Relaxed structures: Fm-3m KI(100) on Fm-3m BaTe(100)

1 cell of KI(100) on 1 of BaTe(100), with [01-1] along [011]; the film is strained by +0.1% and +0.1% in the plane and +0.2% along its normal. The learned potential PET-MAD placed the film on the substrate, for up to three pairs of terminations. DFT then relaxed up to 6 Å on each side of the interface, with the rest of the substrate held and the rest of the film rigid, and the same atoms of each slab alone.

The interface (6 Ba, 6 I, 6 K and 6 Te atoms), relaxed in r2SCAN+rVV10:
24
Lattice="4.9642 0 0 0 4.9642 0 0 0 51.84" pbc="T T F"
Te 0.005 0.005 6.64
Ba 2.488 2.485 6.719
Ba 0.006 0.006 10.12
Te 2.486 2.489 10.141
Te 0 0 13.642
Ba 2.482 2.482 13.642
Ba 0 0 17.153
Te 2.482 2.482 17.153
Te 4.958 0.004 20.642
Ba 2.477 2.482 20.666
Ba 4.959 4.961 24.127
Te 2.476 2.484 24.158
K 2.485 2.478 27.637
I 4.959 4.96 27.685
I 2.449 2.504 31.134
K 4.929 0.021 31.198
K 2.445 2.481 34.662
I 4.927 4.963 34.662
I 2.445 2.481 38.177
K 4.927 4.963 38.177
I 4.933 0.008 41.666
K 2.454 2.49 41.691
K 4.932 0.007 45.138
I 2.448 2.491 45.2

The strained slab of Fm-3m KI(100) alone (6 I and 6 K atoms), relaxed in r2SCAN+rVV10:
12
Lattice="4.9642 0 0 0 4.9642 0 0 0 30.72" pbc="T T F"
I 4.931 0.01 6.58
K 2.45 2.49 6.642
K 4.93 0.004 10.089
I 2.447 2.487 10.114
K 2.445 2.481 13.602
I 4.927 4.963 13.602
I 2.445 2.481 17.117
K 4.927 4.963 17.117
I 4.933 0.008 20.605
K 2.454 2.49 20.631
K 4.932 0.007 24.078
I 2.448 2.491 24.14
